Relaxed structures: Cmcm Hf3AlN(010) on Fm-3m K2O(110)

2 cells of Hf3AlN(010) on 2 of K2O(110), with [100] along [001]; the film is strained by +1.4% and −3.9% in the plane and +1.3% along its normal. The learned potential PET-MAD placed the film on the substrate, for up to three pairs of terminations. DFT then relaxed up to 6 Å on each side of the interface, with the rest of the substrate held and the rest of the film rigid, and the same atoms of each slab alone.

The interface (12 Al, 36 Hf, 36 K, 12 N and 18 O atoms), relaxed in r2SCAN+rVV10:
114
Lattice="0 6.3315 0 -8.9541 0 0 0 0 50.4" pbc="T T F"
K -6.715 1.493 6.634
K -2.237 1.493 6.634
K -6.712 4.839 6.632
K -2.235 4.839 6.632
O -4.479 6.33 6.911
O -0.002 6.33 6.911
O -6.72 3.165 8.825
O -2.243 3.165 8.825
K -4.479 1.598 8.958
K -0.002 1.598 8.958
K -4.476 4.733 8.962
K 0.001 4.733 8.962
O -4.477 0 11.174
O 0 0 11.174
K -6.716 1.583 11.174
K -2.239 1.583 11.174
K -6.716 4.749 11.174
K -2.239 4.749 11.174
K -4.477 1.583 13.412
K 0 1.583 13.412
O -6.716 3.166 13.412
O -2.239 3.166 13.412
K -4.477 4.749 13.412
K 0 4.749 13.412
O -4.477 0 15.651
O 0 0 15.651
K -6.716 1.583 15.651
K -2.239 1.583 15.651
K -6.716 4.749 15.651
K -2.239 4.749 15.651
K -4.477 1.583 17.889
K 0 1.583 17.889
O -6.716 3.166 17.889
O -2.239 3.166 17.889
K -4.477 4.749 17.889
K 0 4.749 17.889
O -8.929 0.001 20.15
O -4.502 0.002 20.149
K -2.239 1.557 20.054
K -2.238 4.778 20.057
K -6.715 1.584 20.16
K -6.717 4.757 20.155
O -2.239 3.164 22.174
K -4.382 1.638 22.313
K -0.093 1.641 22.308
K -4.392 4.682 22.304
K -0.088 4.685 22.31
O -6.716 3.174 22.508
K -6.721 1.623 24.855
K -2.24 3.191 24.916
K -6.712 4.783 24.866
K -2.241 0.029 25.795
O -8.459 0.037 26.474
O -4.977 0.036 26.474
Hf -8.514 1.561 27.876
Hf -4.922 1.56 27.876
Hf -8.515 4.845 27.877
Hf -4.921 4.844 27.877
Hf -2.241 3.203 28.788
Hf -2.241 0.036 29.102
N -8.88 0.037 29.345
N -4.556 0.036 29.345
N -8.919 3.203 29.325
N -4.517 3.202 29.325
Hf -6.718 3.202 29.871
Hf -6.718 0.037 29.974
Hf -4.133 1.638 30.837
Hf -0.348 1.639 30.837
Hf -4.134 4.766 30.837
Hf -0.348 4.767 30.837
Al -2.241 0.037 32.232
Al -6.718 1.643 32.228
Al -2.241 3.202 32.249
Al -6.718 4.761 32.228
Hf -8.621 0.043 33.585
Hf -4.814 0.029 33.585
Hf -8.621 3.208 33.585
Hf -4.814 3.195 33.585
Hf -2.242 1.62 34.627
Hf -2.242 4.786 34.627
N -4.479 1.617 35.067
N -0.002 1.623 35.07
N -4.479 4.783 35.067
N -0.002 4.789 35.07
Hf -6.718 1.62 35.511
Hf -6.718 4.785 35.511
Hf -4.139 0.039 36.554
Hf -0.339 0.037 36.552
Hf -4.139 3.205 36.554
Hf -0.339 3.203 36.552
Al -6.717 0.036 37.894
Al -6.717 3.202 37.894
Al -2.239 1.622 37.983
Al -2.239 4.788 37.983
Hf -8.628 1.619 39.323
Hf -4.809 1.62 39.322
Hf -8.628 4.785 39.323
Hf -4.809 4.786 39.322
Hf -2.24 0.036 40.348
Hf -2.24 3.201 40.348
N -4.469 0.036 40.819
N -0.016 0.037 40.82
N -4.469 3.201 40.819
N -0.016 3.203 40.82
Hf -6.72 0.037 41.214
Hf -6.72 3.203 41.214
Hf -4.101 1.618 42.292
Hf -0.383 1.62 42.292
Hf -4.101 4.784 42.292
Hf -0.383 4.785 42.292
Al -6.721 1.624 43.545
Al -6.721 4.79 43.545
Al -2.242 0.034 43.774
Al -2.242 3.2 43.774

The strained slab of Cmcm Hf3AlN(010) alone (12 Al, 36 Hf and 12 N atoms), relaxed in r2SCAN+rVV10:
60
Lattice="0 6.3315 0 -8.9541 0 0 0 0 30.24" pbc="T T F"
Hf -8.408 1.623 7.241
Hf -5.029 1.623 7.241
Hf -8.408 4.789 7.241
Hf -5.029 4.789 7.241
Hf -2.24 0.04 8.034
Hf -2.24 3.206 8.035
N -8.927 0.041 8.6
N -4.509 0.04 8.599
N -8.927 3.206 8.6
N -4.509 3.205 8.598
Hf -6.718 0.04 9.209
Hf -6.718 3.206 9.209
Hf -4.085 1.623 10.08
Hf -0.396 1.624 10.08
Hf -4.085 4.788 10.08
Hf -0.396 4.79 10.08
Al -2.24 0.04 11.54
Al -6.718 1.623 11.502
Al -2.24 3.206 11.54
Al -6.718 4.789 11.502
Hf -8.621 0.046 12.861
Hf -4.814 0.033 12.86
Hf -8.621 3.212 12.861
Hf -4.814 3.199 12.86
Hf -2.241 1.624 13.902
Hf -2.241 4.789 13.902
N -4.479 1.621 14.343
N -0.001 1.627 14.345
N -4.479 4.787 14.343
N -0.001 4.793 14.345
Hf -6.718 1.624 14.787
Hf -6.718 4.789 14.787
Hf -4.138 0.043 15.83
Hf -0.338 0.041 15.828
Hf -4.138 3.209 15.83
Hf -0.338 3.207 15.828
Al -6.716 0.04 17.17
Al -6.716 3.206 17.17
Al -2.238 1.626 17.258
Al -2.238 4.792 17.258
Hf -8.627 1.623 18.599
Hf -4.808 1.624 18.598
Hf -8.627 4.789 18.599
Hf -4.808 4.79 18.598
Hf -2.24 0.04 19.623
Hf -2.24 3.205 19.623
N -4.468 0.039 20.095
N -0.015 0.041 20.095
N -4.468 3.205 20.095
N -0.015 3.207 20.095
Hf -6.719 0.041 20.49
Hf -6.719 3.207 20.49
Hf -4.1 1.622 21.568
Hf -0.383 1.623 21.568
Hf -4.1 4.787 21.568
Hf -0.383 4.789 21.568
Al -6.72 1.628 22.82
Al -6.72 4.794 22.82
Al -2.241 0.038 23.05
Al -2.241 3.204 23.05

The interface (12 Al, 36 Hf, 36 K, 12 N and 18 O atoms), relaxed in r2SCAN+rVV10:
114
Lattice="0 6.3315 0 -8.9541 0 0 0 0 50.4" pbc="T T F"
K -6.715 1.493 7.273
K -2.237 1.493 7.273
K -6.712 4.839 7.271
K -2.235 4.839 7.271
O -4.479 6.33 7.55
O -0.002 6.33 7.55
O -6.72 3.165 9.464
O -2.243 3.165 9.464
K -4.479 1.598 9.597
K -0.002 1.598 9.597
K -4.476 4.733 9.601
K 0.001 4.733 9.601
O -4.477 0 11.812
O 0 0 11.812
K -6.716 1.583 11.812
K -2.239 1.583 11.812
K -6.716 4.749 11.812
K -2.239 4.749 11.812
K -4.477 1.583 14.051
K 0 1.583 14.051
O -6.716 3.166 14.051
O -2.239 3.166 14.051
K -4.477 4.749 14.051
K 0 4.749 14.051
O -4.477 0 16.29
O 0 0 16.29
K -6.716 1.583 16.29
K -2.239 1.583 16.29
K -6.716 4.749 16.29
K -2.239 4.749 16.29
K -4.477 1.583 18.528
K 0 1.583 18.528
O -6.716 3.166 18.528
O -2.239 3.166 18.528
K -4.477 4.749 18.528
K 0 4.749 18.528
K -6.731 4.76 20.739
K -2.223 4.76 20.74
O -4.477 0.007 20.779
O 0 0.002 20.815
K -6.711 1.585 20.752
K -2.244 1.585 20.752
O -6.718 3.187 22.927
O -2.237 3.187 22.927
K -4.478 4.727 22.936
K -4.477 1.609 23.021
K -0.001 1.65 23.002
K 0 4.753 23.053
K -6.665 4.793 25.135
K -2.29 4.793 25.135
K -6.753 1.673 25.237
K -2.203 1.673 25.237
O -4.478 6.304 25.182
O -0.001 0.193 25.326
Al -4.477 6.272 26.991
Al 0 6.212 27.061
Al -4.478 2.947 27.486
Al -0.001 3.556 27.451
Hf -6.443 4.527 28.748
Hf -2.512 4.527 28.748
Hf -6.431 1.362 28.795
Hf -2.524 1.362 28.794
Hf -0.001 6.07 29.884
Hf -0.001 2.905 30.04
N -6.701 6.096 30.246
N -2.255 6.095 30.246
N -6.7 2.945 30.277
N -2.255 2.944 30.277
Hf -4.478 2.931 30.67
Hf -4.478 6.103 30.703
Hf -7.039 1.34 31.765
Hf -1.916 1.339 31.765
Hf -7.038 4.521 31.757
Hf -1.918 4.52 31.757
Al -4.479 1.347 33.084
Al -4.479 4.513 33.084
Al 0 2.933 33.173
Al 0 6.099 33.173
Hf -6.383 2.937 34.512
Hf -2.575 2.924 34.511
Hf -6.383 6.103 34.512
Hf -2.575 6.089 34.511
Hf -0.003 1.348 35.553
Hf -0.003 4.514 35.553
N -2.241 1.345 35.994
N -6.717 1.351 35.996
N -6.717 4.517 35.996
N -2.241 4.511 35.994
Hf -4.48 1.348 36.438
Hf -4.48 4.514 36.438
Hf -7.054 2.931 37.478
Hf -1.9 2.933 37.481
Hf -7.054 6.097 37.478
Hf -1.9 6.099 37.481
Al -8.952 1.349 38.823
Al -4.478 2.93 38.8
Al -8.952 4.514 38.823
Al -4.478 6.096 38.8
Hf -6.333 1.348 40.273
Hf -2.624 1.347 40.271
Hf -6.333 4.514 40.273
Hf -2.624 4.513 40.271
Hf -0.001 2.93 41.126
Hf -0.001 6.096 41.126
N -6.775 2.932 41.735
N -2.183 2.93 41.73
N -6.775 6.098 41.735
N -2.183 6.096 41.73
Hf -4.48 2.93 42.303
Hf -4.48 6.096 42.303
Hf -1.682 1.348 43.148
Hf -7.285 1.35 43.147
Hf -7.285 4.516 43.147
Hf -1.682 4.514 43.148

The strained slab of Cmcm Hf3AlN(010) alone (12 Al, 36 Hf and 12 N atoms), relaxed in r2SCAN+rVV10:
60
Lattice="0 6.3315 0 -8.9541 0 0 0 0 28.8" pbc="T T F"
Al 0 3.246 6.499
Al 0 5.856 6.499
Al -4.476 0.031 6.747
Al -4.476 2.739 6.747
Hf -6.778 1.385 7.818
Hf -2.174 1.384 7.818
Hf -6.513 4.551 7.86
Hf -2.44 4.55 7.861
Hf 0.001 2.997 9.239
Hf 0.001 6.104 9.239
N -6.714 2.966 9.404
N -2.238 2.965 9.405
N -6.714 6.136 9.404
N -2.238 6.135 9.405
Hf -4.476 2.947 9.78
Hf -4.476 6.154 9.78
Hf -6.998 1.385 10.923
Hf -1.955 1.384 10.923
Hf -7.002 4.551 10.927
Hf -1.951 4.55 10.928
Al -4.477 1.383 12.229
Al -4.477 4.549 12.229
Al -8.953 2.97 12.318
Al -8.953 6.135 12.318
Hf -6.381 2.973 13.657
Hf -2.574 2.96 13.656
Hf -6.381 6.139 13.657
Hf -2.574 6.126 13.656
Hf -0.002 1.384 14.698
Hf -0.002 4.55 14.698
N -6.716 1.388 15.141
N -2.239 1.381 15.139
N -2.239 4.547 15.139
N -6.716 4.553 15.141
Hf -4.478 1.384 15.583
Hf -4.478 4.55 15.583
Hf -7.053 2.967 16.624
Hf -1.898 2.97 16.626
Hf -7.053 6.133 16.624
Hf -1.898 6.135 16.626
Al -4.477 2.967 17.945
Al -4.477 6.132 17.945
Al -8.95 1.385 17.968
Al -8.95 4.551 17.968
Hf -6.332 1.384 19.418
Hf -2.622 1.383 19.416
Hf -2.622 4.549 19.416
Hf -6.332 4.55 19.418
Hf 0.001 2.967 20.271
Hf 0.001 6.132 20.271
N -6.774 2.968 20.881
N -2.181 2.966 20.875
N -6.774 6.134 20.881
N -2.181 6.132 20.875
Hf -4.479 2.966 21.448
Hf -4.479 6.132 21.448
Hf -7.284 1.387 22.292
Hf -1.681 1.385 22.293
Hf -7.284 4.552 22.292
Hf -1.681 4.55 22.293

The interface (12 Al, 36 Hf, 36 K, 12 N and 18 O atoms), relaxed in r2SCAN+rVV10:
114
Lattice="0 6.3315 0 -8.9541 0 0 0 0 51.2" pbc="T T F"
K -6.715 1.493 6.808
K -2.237 1.493 6.808
K -6.712 4.839 6.806
K -2.235 4.839 6.806
O -4.479 6.33 7.085
O -0.002 6.33 7.085
O -6.72 3.165 8.999
O -2.243 3.165 8.999
K -4.479 1.598 9.132
K -0.002 1.598 9.132
K -4.476 4.733 9.136
K 0.001 4.733 9.136
O -4.477 0 11.348
O 0 0 11.348
K -6.716 1.583 11.348
K -2.239 1.583 11.348
K -6.716 4.749 11.348
K -2.239 4.749 11.348
K -4.477 1.583 13.586
K 0 1.583 13.586
O -6.716 3.166 13.586
O -2.239 3.166 13.586
K -4.477 4.749 13.586
K 0 4.749 13.586
O -4.477 0 15.825
O 0 0 15.825
K -6.716 1.583 15.825
K -2.239 1.583 15.825
K -6.716 4.749 15.825
K -2.239 4.749 15.825
K -4.477 1.583 18.063
K 0 1.583 18.063
O -6.716 3.166 18.063
O -2.239 3.166 18.063
K -4.477 4.749 18.063
K 0 4.749 18.063
O -8.951 6.325 20.18
K -6.66 1.571 20.309
K -2.29 1.573 20.305
K -6.66 4.747 20.304
K -2.288 4.75 20.309
O -4.475 6.325 20.346
K -8.952 1.615 22.302
K -8.944 4.685 22.297
O -6.685 3.148 22.614
O -2.26 3.152 22.61
K -4.465 1.591 22.688
K -4.482 4.708 22.684
O -8.945 6.311 24.205
K -7.016 1.522 24.844
K -1.922 4.763 24.835
O -4.462 6.308 24.837
K -1.897 1.535 24.86
K -7.048 4.748 24.872
Al -4.463 6.304 26.559
Al -4.457 3.135 26.993
Hf -6.155 1.528 28.555
Hf -2.758 1.527 28.554
Hf -6.153 4.743 28.555
Hf -2.757 4.742 28.553
Hf -8.932 3.135 29.445
Hf -8.932 6.301 29.391
N -6.699 3.135 29.941
N -2.211 3.134 29.939
N -6.684 6.301 29.972
N -2.227 6.3 29.971
Hf -4.455 3.135 30.508
Hf -4.455 6.3 30.576
Hf -7.082 1.554 31.447
Hf -1.827 1.553 31.446
Hf -7.082 4.717 31.447
Hf -1.827 4.715 31.446
Al -4.455 1.567 32.847
Al -4.455 4.701 32.847
Al -8.932 3.135 32.902
Al -8.932 6.3 32.898
Hf -6.358 3.141 34.219
Hf -2.551 3.128 34.218
Hf -6.358 6.307 34.219
Hf -2.551 6.293 34.218
Hf -8.932 1.552 35.26
Hf -8.932 4.718 35.26
N -2.216 1.549 35.701
N -6.692 1.555 35.703
N -6.692 4.721 35.703
N -2.216 4.715 35.701
Hf -4.455 1.552 36.145
Hf -4.455 4.718 36.145
Hf -7.029 3.135 37.186
Hf -1.875 3.137 37.188
Hf -7.029 6.301 37.186
Hf -1.875 6.303 37.188
Al -4.454 3.134 38.528
Al -4.454 6.3 38.528
Al -8.929 1.554 38.616
Al -8.929 4.72 38.616
Hf -6.362 1.551 39.966
Hf -2.548 1.552 39.964
Hf -6.362 4.717 39.966
Hf -2.548 4.718 39.964
Hf -8.933 3.135 40.995
Hf -8.933 6.3 40.995
N -6.721 3.135 41.43
N -2.193 3.134 41.429
N -6.721 6.301 41.43
N -2.193 6.3 41.429
Hf -4.456 3.133 41.873
Hf -4.456 6.299 41.873
Hf -7.04 1.553 42.932
Hf -1.874 1.552 42.931
Hf -7.04 4.719 42.932
Hf -1.874 4.717 42.931
Al -8.934 3.137 44.401
Al -8.934 6.302 44.401

The strained slab of Cmcm Hf3AlN(010) alone (12 Al, 36 Hf and 12 N atoms), relaxed in r2SCAN+rVV10:
60
Lattice="0 6.3315 0 -8.9541 0 0 0 0 30.72" pbc="T T F"
Al -4.448 3.132 6.719
Al -4.448 6.298 6.719
Hf -2.578 1.549 8.178
Hf -6.318 1.55 8.178
Hf -6.318 4.716 8.179
Hf -2.579 4.715 8.178
Hf -8.925 3.133 9.215
Hf -8.925 6.298 9.215
N -6.692 3.133 9.624
N -2.204 3.132 9.623
N -6.692 6.299 9.624
N -2.204 6.298 9.623
Hf -4.448 3.133 10.084
Hf -4.448 6.298 10.084
Hf -1.858 1.549 11.127
Hf -7.038 1.55 11.127
Hf -7.038 4.716 11.128
Hf -1.858 4.715 11.127
Al -4.448 1.55 12.456
Al -8.925 3.133 12.54
Al -4.448 4.715 12.456
Al -8.925 6.299 12.54
Hf -6.351 3.139 13.874
Hf -2.544 3.126 13.873
Hf -6.351 6.305 13.874
Hf -2.544 6.292 13.873
Hf -8.925 1.55 14.915
Hf -8.925 4.716 14.915
N -2.209 1.548 15.356
N -6.686 1.554 15.358
N -6.686 4.719 15.358
N -2.209 4.713 15.356
Hf -4.448 1.55 15.8
Hf -4.448 4.716 15.8
Hf -7.023 3.133 16.841
Hf -1.868 3.135 16.843
Hf -7.023 6.299 16.841
Hf -1.868 6.301 16.843
Al -4.447 3.132 18.183
Al -4.447 6.298 18.183
Al -8.922 1.553 18.271
Al -8.922 4.718 18.271
Hf -6.355 1.549 19.622
Hf -2.541 1.55 19.619
Hf -6.355 4.715 19.622
Hf -2.541 4.716 19.619
Hf -8.926 3.133 20.649
Hf -8.926 6.298 20.649
N -6.714 3.133 21.085
N -2.186 3.133 21.084
N -6.714 6.299 21.085
N -2.186 6.298 21.084
Hf -4.45 3.131 21.528
Hf -4.45 6.297 21.528
Hf -1.867 1.55 22.586
Hf -7.034 1.551 22.587
Hf -7.034 4.717 22.587
Hf -1.867 4.715 22.586
Al -8.928 3.135 24.056
Al -8.928 6.301 24.056
